Relaxed structures: AlY on amorphous Al2O3

The learned potential PET-MAD made the oxide and the electrode by melting and quenching. DFT then relaxed the atoms toward forces of 0.1 eV/Å.

A periodic stack of oxide and electrode (Al83O87Y24), relaxed in r2SCAN:
194
Lattice="10.5 0 0 0 10.5 0 0 0 27.1379" pbc="T T T"
O 6.306 3.53 0.232
O 9.257 4.784 0.341
Al 3.073 5.819 0.256
O 6.712 6.016 0.309
Al 5.961 1.791 0.505
Al 0.502 0.436 0.551
O 3.08 4.125 0.607
O 4.221 1.361 0.65
Al 3.78 10.109 0.833
Al 2.899 2.511 0.927
O 1.962 9.847 0.93
Al 7.589 4.619 0.971
O 1.281 6.138 0.977
Al 5.994 7.544 1.129
Al 1.44 7.97 1.112
O 10.105 8.423 1.329
O 4.444 6.527 1.483
Al 10.377 5.395 1.591
O 5.164 9.362 1.668
O 10.273 1.248 1.929
O 6.486 1.33 2.145
O 6.974 7.775 2.575
O 2.516 2.299 2.659
O 0.439 4.149 2.721
O 7.624 4.193 2.658
O 9.349 6.373 2.691
O 2.348 7.768 2.697
Al 6.564 9.931 2.72
Al 0.743 2.416 2.811
O 8.364 9.934 2.793
Al 3.659 6.515 3.081
Al 9.109 8.255 3.054
Al 6.772 2.711 3.264
Al 9.289 0.716 3.649
O 2.98 4.971 3.634
Al 8.443 5.389 3.891
O 0.068 9.158 4.046
O 5.222 3.024 4.101
Al 3.309 3.172 4.082
O 8.107 2.055 4.165
Al 1.56 8.246 4.155
O 0.254 1.608 4.252
Al 1.104 4.925 4.304
Al 6.49 7.53 4.307
O 4.617 7.316 4.373
O 6.273 9.469 4.423
O 6.881 5.72 4.701
O 8.359 7.736 4.708
O 9.778 4.856 4.92
O 1.222 6.642 4.881
O 1.802 3.485 5.151
O 2.527 9.081 5.335
O 3.625 1.64 5.449
O 9.053 0.274 5.572
Al 0.852 2.135 5.821
Al 5.163 2.408 5.826
Al 0.043 9.859 5.795
Al 3.921 8.064 5.899
Al 8.352 1.979 5.974
Al 6.334 10.005 6.103
O 6.539 1.317 6.307
O 1.256 0.511 6.406
Al 6.641 5.192 6.439
Al 3.098 0.199 6.509
Al 8.629 7.782 6.463
O 4.654 9.579 6.516
O 9.937 2.726 6.63
O 7.763 3.699 6.552
Al 9.491 4.511 6.666
Al 1.132 6.866 6.67
O 10.393 8.271 6.69
O 5.223 3.902 6.772
O 8.421 6.085 7.046
O 2.891 7.015 6.973
O 7.422 8.948 7.051
O 0.486 5.378 7.37
Y 4.255 5.677 8.077
Y 6.444 2.91 8.628
Al 7.977 5.917 8.955
Al 3.495 0.845 9.138
Y 7.037 8.97 9.272
Y 1.033 4.999 9.538
Y 0.585 9.686 10.033
Al 8.447 1.178 10.255
Al 0.309 2.208 10.335
Al 3.862 3.424 10.31
Al 4.106 8.772 10.464
Al 8.739 3.854 10.748
Y 5.847 5.733 10.876
Y 5.549 0.857 11.322
Al 2.051 7.302 11.502
Y 9.276 6.736 11.707
Al 8.532 9.646 11.916
Y 2.416 1.412 12.208
Al 6.298 8.394 12.205
Al 0.699 4.066 12.401
Al 0.527 9.241 12.974
Y 3.654 4.98 13.107
Y 6.726 3.286 13.246
Y 9.554 1.512 13.452
Y 3.661 8.832 13.619
Al 6.811 10.486 13.823
Al 9.329 4.644 14.163
Y 6.82 6.291 14.318
Y 1.122 6.643 14.576
Al 1.475 0.058 15.245
Y 1.642 3.21 15.181
Y 4.535 1.281 15.392
Y 9.062 8.894 15.434
Al 5.82 8.757 15.64
Al 4.046 6.648 15.811
Al 5.029 4.281 15.993
Al 7.712 1.155 16.051
Al 7.693 3.869 16.145
Al 9.691 5.64 16.66
Al 2.498 1.37 17.548
Y 3.334 8.965 17.562
Al 6.059 10.216 17.681
Y 10.136 2.381 17.784
Y 6.681 6.846 17.758
Y 2.464 4.893 17.969
Al 8.549 10.321 18.143
Y 6.253 2.512 18.502
Al 8.441 4.57 18.717
Y 10.234 7.787 18.737
O 3.547 8.319 19.718
Al 10.394 0.474 19.986
O 0.392 2.17 19.999
O 6.536 7.287 19.956
O 2.546 4.69 20.146
O 0.703 9.34 20.365
Al 6.406 4.814 20.519
Al 1.268 5.905 20.548
O 5.843 3.062 20.611
Al 4.864 7.414 20.585
O 9.317 7.559 20.691
O 4.819 5.607 20.892
Al 2.306 8.783 20.9
Al 7.68 7.251 21.318
Al 0.766 3.072 21.447
O 9.628 0.344 21.618
Al 3.631 4.339 21.569
O 2.072 7.175 21.619
Al 9.672 9.028 21.7
O 0.534 4.861 21.827
O 5.152 8.457 21.907
O 7.079 0.756 21.978
O 2.455 2.869 21.964
O 7.328 5.598 21.993
Al 5.943 2.122 22.19
O 8.03 8.586 22.446
O 2.644 9.766 22.354
Al 8.698 1.63 22.629
O 10.107 2.784 22.779
O 4.723 3.376 22.816
O 4.601 0.861 22.911
O 7.421 2.937 22.95
Al 4.415 9.498 23.038
O 3.302 5.294 23.139
Al 7.245 9.965 23.141
O 0.122 8.931 23.171
Al 3.345 2.052 23.258
Al 2.495 6.796 23.275
Al 7.456 4.59 23.485
Al 0.102 4.688 23.544
Al 1.408 10.09 23.595
O 8.433 0.472 24.116
O 1.822 1.212 24.098
O 0.93 6.415 24.072
O 3.534 8.039 24.059
O 5.947 9.508 24.241
Al 4.301 4.441 24.317
O 8.983 4.915 24.347
Al 0.173 7.918 24.638
O 6.126 4.716 24.677
O 3.369 2.985 24.87
O 0.664 3.866 25.125
O 1.444 9.183 25.169
Al 1.746 2.494 25.358
Al 3.024 8.562 25.627
Al 8.428 0.98 25.792
Al 9.541 4.066 25.848
O 9.449 7.724 25.77
O 4.138 5.499 25.899
Al 6.03 9.657 25.973
O 8.812 2.577 26.111
O 4.278 9.596 26.319
O 6.714 0.753 26.415
Al 5.739 4.996 26.379
O 9.537 10.411 26.734
O 2.664 7.55 26.942
O 1.546 1.814 27.011
O 7.068 8.637 27.048
Al 8.957 8.705 27.064

A periodic stack of oxide and electrode (Al83O87Y24), relaxed in r2SCAN:
194
Lattice="10.5 0 0 0 10.5 0 0 0 26.6493" pbc="T T T"
O 5.169 2.559 0.006
O 0.237 7.533 0.128
O 6.493 10.493 0.124
O 4.493 5.484 0.222
O 7.338 4.272 0.253
Al 6.405 8.799 0.312
Al 5.661 4.183 0.534
O 0.949 1.785 0.569
O 8.099 8.275 0.729
Al 1.113 3.563 0.797
Al 6.266 1.424 0.99
Al 2.937 5.434 1.111
O 4.929 8.463 1.174
O 1.016 9.704 1.182
Al 8.448 3.697 1.447
O 7.952 1.925 1.603
O 2.702 3.759 1.664
O 10.195 4.042 1.74
Al 0.794 7.976 1.909
Al 1.333 0.729 1.996
O 2.163 6.762 1.957
O 5.34 4.148 2.312
O 5.282 1.53 2.484
Al 8.235 7.855 2.546
O 6.641 7.03 2.603
O 9.806 7.001 2.601
O 2.856 1.189 2.704
Al 3.901 2.901 2.669
Al 8.691 0.809 2.797
O 8.123 4.742 2.837
Al 5.061 7.88 2.78
O 10.466 0.927 3.062
Al 6.474 5.299 3.098
O 8.151 9.607 3.09
Al 9.875 5.269 3.332
Al 4.293 0.396 3.391
O 4.191 6.549 3.532
Al 2.327 6.712 3.821
O 1.358 8.277 3.783
O 4.787 9.275 3.913
O 1.141 5.265 3.963
O 3.363 3.522 4.309
O 8.482 1.496 4.381
O 6.304 5.532 4.802
O 8.153 7.619 4.795
Al 10.391 1.111 4.882
Al 8.168 9.341 4.932
O 4.316 1.079 5.008
Al 1.752 4.009 5.111
O 9.176 4.995 5.141
O 0.407 2.818 5.232
Al 0.821 9.038 5.323
O 9.769 9.915 5.313
O 1.533 0.214 5.438
Al 4.698 6.232 5.392
O 2.94 6.665 5.524
Al 4.427 2.915 5.632
Al 7.818 6.088 5.589
O 6.805 10.287 5.648
Al 7.388 1.532 5.759
Al 5.173 9.449 5.775
O 6.19 2.814 5.897
Al 3 0.754 6.223
O 5.398 7.726 6.177
Al 9.626 3.647 6.296
O 4.595 4.675 6.488
O 0.875 7.943 6.695
O 8.696 2.167 6.757
O 3.134 2.411 6.755
O 1.654 4.783 6.766
Al 2.016 6.579 7.012
O 3.975 10.008 7.024
O 7.256 5.631 7.235
Al 6.178 4.135 7.278
Y 3.263 3.909 8.425
Al 0.369 4.437 8.381
Y 5.966 7.441 8.387
Al 8.015 9.576 8.8
Y 0.159 8.095 8.867
Y 9.022 1.951 8.976
Al 5.866 2.618 9.382
Y 8.242 5.252 9.372
Y 3.684 10.354 9.365
Al 3.01 6.95 9.456
Al 1.411 2.039 9.966
Al 5.359 5.216 10.351
Al 7.93 7.864 10.865
Al 9.547 9.988 11.033
Al 4.783 8.124 11.2
Y 6.648 0.199 11.333
Y 0.717 4.782 11.303
Al 1.893 8.276 11.401
Al 7.024 3.445 11.56
Y 3.948 2.787 11.852
Al 3.479 5.844 11.989
Al 9.272 2.187 12.11
Al 3.954 10.289 12.57
Y 1.191 0.517 12.713
Y 6.414 6.419 13.045
Y 9.944 7.53 13.168
Al 8.799 4.621 13.29
Al 2.247 4.511 14.025
Y 8.684 10.373 14.211
Y 6.612 2.202 14.255
Y 2.919 7.723 14.271
Al 5.63 9.417 14.45
Al 4.764 4.492 14.723
Y 10.477 2.994 15.151
Y 3.352 1.256 15.348
Al 0.811 9.601 15.522
Al 7.67 7.984 15.731
Y 7.452 4.944 16.146
Al 5.199 7.074 16.123
Y 10.321 6.76 16.67
Al 8.287 1.883 16.88
Al 5.443 2.875 16.961
Y 2.737 4.637 17.227
Al 9.129 9.682 17.169
Y 6.059 10.354 17.281
Y 2.834 8.342 17.73
Y 0.759 1.175 17.844
Al 9.803 4.007 17.905
Y 7.7 7.37 18.881
Al 7.49 4.222 19.206
O 2.75 5.173 19.62
O 4.381 7.839 19.567
O 6.112 10.327 19.576
O 9.172 3.661 19.669
O 1.525 7.842 19.749
Al 10.332 7.159 20.041
O 1.093 2.576 20.192
O 6.485 2.908 20.187
O 0.714 0.101 20.32
Al 3.86 6.339 20.337
Al 4.815 9.399 20.314
Al 6.953 1.178 20.396
O 7.516 5.691 20.37
O 3.251 10.275 20.362
O 3.511 2.643 20.548
O 9.152 8.51 20.508
Al 1.822 9.273 20.628
O 8.731 1.114 20.656
Al 2.203 3.9 20.676
Al 2.332 1.291 20.775
Al 9.869 2.543 20.773
Al 5.002 3.399 20.996
Al 9.592 10.097 21.042
O 5.071 5.2 21.052
Al 6.725 5.414 21.89
O 0.076 6.565 21.872
O 3.249 6.952 21.929
O 6.293 0.999 22.045
O 5.212 8.99 21.954
O 1.556 8.977 22.33
O 2.022 1.171 22.507
O 10.227 2.858 22.471
O 2.211 4.098 22.478
Al 1.603 7.229 22.521
O 7.375 3.929 22.721
O 4.955 3.365 22.798
O 9.773 10.288 22.834
O 6.411 6.852 22.923
Al 4.628 7.532 22.954
Al 6.369 2.318 23.293
Al 5.611 10.199 23.265
Al 1.01 10.411 23.374
Al 1.434 2.607 23.459
Al 8.89 3.391 23.523
Al 3.656 4.291 23.587
Al 9.949 6.265 23.614
O 7.22 9.572 23.904
O 8.027 1.889 24.077
O 4.221 5.946 24.119
O 1.114 6.702 24.132
Al 8.64 0.199 24.188
Al 7.236 7.804 24.17
O 4.36 8.901 24.179
O 5.262 1.178 24.25
O 9.593 4.744 24.287
O 0.623 1.418 24.547
O 8.93 7.493 24.551
O 2.982 3.002 24.651
O 1.458 9.561 24.889
Al 4.079 1.755 25.431
Al 3.123 9.3 25.422
O 6.178 7.576 25.595
Al 4.578 6.78 25.68
O 9.512 10.116 25.673
Al 1.442 6.707 25.837
Al 0.752 0.36 26.023
O 3.004 7.576 25.997
O 3.243 0.396 26.1
Al 9.357 8.383 26.134
O 1.654 5.08 26.517

A periodic stack of oxide and electrode (Al83O87Y24), relaxed in r2SCAN:
194
Lattice="10.5 0 0 0 10.5 0 0 0 27.157" pbc="T T T"
O 4.681 2.67 0.039
O 5.7 7.43 0.175
Al 9.322 5.232 0.329
Al 2.067 5.421 0.315
O 5.113 10.34 0.316
Al 4.443 8.707 0.386
Al 9.78 9.636 0.405
Al 6.318 3.076 0.574
O 8.747 3.534 0.553
Al 6.844 10.424 0.624
O 7.256 1.598 0.71
O 9.952 0.792 0.906
O 8.209 6.357 0.885
O 0.417 5.094 1.029
O 2.381 7.022 1.024
O 1.177 9.343 1.074
Al 6.582 6.314 1.316
Al 1.327 0.683 1.38
O 5.823 4.675 1.445
Al 8.954 2.087 1.661
O 9.46 8.572 1.729
O 3.074 1.206 1.859
O 2.599 4.457 1.903
O 4.066 8.796 2.15
O 6.857 9.62 2.285
Al 4.272 4.664 2.367
O 0.192 2.585 2.456
Al 0.941 4.173 2.521
Al 2.995 7.452 2.596
Al 8.081 8.366 2.758
O 6.866 7.049 2.935
Al 0.324 8.972 2.87
O 7.964 2.032 3.102
O 4.268 6.289 3.129
O 0.895 0.129 3.152
Al 5.266 9.617 3.193
Al 3.652 1.849 3.388
O 4.57 3.41 3.557
O 1.547 7.783 3.576
O 5.144 0.813 3.726
Al 0.646 1.657 3.982
O 9.321 8.632 4.038
O 0.663 4.571 4.229
Al 5.676 6.869 4.246
Al 6.86 1.428 4.254
O 2.238 2.406 4.369
O 5.262 8.555 4.598
O 10 1.524 5.193
Al 5.144 3.822 5.208
Al 1.376 7.127 5.249
O 5.852 5.43 5.254
O 7.438 0.15 5.359
O 6.48 2.694 5.467
Al 2.162 4.116 5.599
O 10.201 6.585 5.633
Al 9.083 7.934 5.605
Al 10.061 4.796 5.67
O 2.563 5.929 5.67
O 7.441 7.385 5.73
Al 9.046 0.467 6.108
O 3.771 3.6 6.262
O 8.397 4.537 6.256
O 1.587 8.39 6.437
Y 6.261 9.181 6.642
Al 7.004 5.908 6.7
O 9.421 9.283 6.682
Al 7.601 3.028 6.839
O 0.776 4.125 6.769
O 8.62 1.675 7.413
Y 3.219 7.283 7.617
Al 0.487 9.132 7.665
O 0.645 0.411 7.798
O 6.508 3.246 8.171
Y 4.344 3.151 8.424
Al 9.962 1.427 8.67
Al 4.795 0.044 8.899
Y 0.58 4.701 8.991
Y 1.997 0.244 9.654
Y 6.332 6.31 9.715
Al 6.906 9.322 9.763
Y 7.251 1.973 9.867
Al 1.144 7.77 9.922
Al 3.438 5.564 10.167
Al 4.14 8.394 10.497
Al 9.239 6.788 10.79
Al 10.293 2.57 10.914
Al 2.483 2.996 10.87
Y 9.483 9.903 11.206
Al 5.277 3.899 11.505
Y 4.435 0.798 12.079
Y 1.169 5.48 12.214
Al 2.045 8.941 12.208
Y 8.413 4.492 12.551
Y 6.812 8.729 12.799
Al 7.473 1.416 12.959
Y 4.187 6.582 13.175
Al 3.295 3.516 13.321
Y 1.022 1.199 13.357
Y 10.106 7.707 13.827
Al 8.964 10.285 14.412
Y 6.12 3.624 14.735
Al 7.095 6.418 14.735
Al 2.909 9.443 14.703
Al 1.018 3.773 14.873
Al 8.949 2.376 15.059
Al 3.215 1.849 15.333
Al 1.841 6.511 15.279
Y 6.054 0.374 15.605
Al 3.77 4.828 15.774
Y 9.441 5.336 16.338
Al 7.924 8.43 16.271
Y 4.752 7.71 16.386
Al 8.88 0.295 16.98
Y 0.706 8.804 17.176
Al 3.339 10.444 17.238
Al 7.579 2.617 17.379
Al 1.745 4.71 17.362
Y 0.727 1.955 17.683
Y 4.335 2.75 17.996
Y 6.617 5.531 18.328
O 8.947 5.805 18.572
Y 6.645 10.309 19.015
Al 9.705 4.204 19.196
O 0.522 8.227 19.387
Al 9.887 6.867 19.692
O 3.304 2.948 19.929
O 0.471 2.027 19.984
O 0.233 5.362 20.243
O 8.427 0.252 20.547
Al 4.557 4.18 20.49
O 6.75 5.708 20.471
O 8.645 3.482 20.626
O 8.602 7.642 20.637
Al 9.376 1.792 20.738
Al 1.408 9.12 20.687
O 2.248 0.227 20.855
Al 2.18 2.033 20.959
O 2.987 8.383 21.027
Al 3.939 9.982 21.076
O 3.429 5.369 21.25
Al 1.615 5.116 21.319
Al 8.788 9.237 21.386
Al 7.343 4.383 21.48
Al 7.073 7.016 21.648
O 5.808 3.528 21.778
O 0.026 9.292 21.879
O 1.439 3.455 22.066
Al 3.446 7.037 22.122
O 5.335 7.343 22.191
O 1.526 6.604 22.255
O 3.549 2.094 22.354
O 7.395 8.757 22.413
O 9.626 1.801 22.509
O 7.805 5.659 22.745
O 4.297 9.869 22.877
Al 5.263 2.265 22.986
Al 5.742 8.887 23.029
O 6.744 1.384 23.411
Al 0.026 3.071 23.471
Al 2.811 3.287 23.5
O 10.277 4.848 23.614
Al 0.191 9.134 23.633
Al 8.435 1.174 23.728
Al 1.045 6.126 23.91
O 3.236 7.523 23.934
O 2.495 4.975 24.005
O 10.147 7.42 23.988
Al 8.895 6.012 24.146
O 9.146 10.012 24.169
O 1.457 2.369 24.341
O 4.455 3.193 24.325
O 1.634 9.86 24.318
Al 3.605 9.313 24.557
O 9.117 2.451 24.789
O 5.483 8.717 24.797
O 7.78 7.284 25.038
O 5.15 5.82 25.123
Al 3.348 6.112 25.082
Al 1.979 0.906 25.151
O 3.7 0.547 25.324
Al 8.753 8.708 25.381
Al 6.083 7.23 25.515
O 9.047 5.108 25.743
Al 4.87 4.042 25.792
Al 8.358 3.494 25.918
O 1.564 6.5 25.852
O 6.643 3.74 26.104
O 10.372 8.661 26.215
O 3.191 8.646 26.324
O 3.425 4.9 26.512
O 8.065 9.613 26.789
O 1.908 1.167 26.896
Al 1.552 8.112 26.858
Al 3.786 1.137 27.117
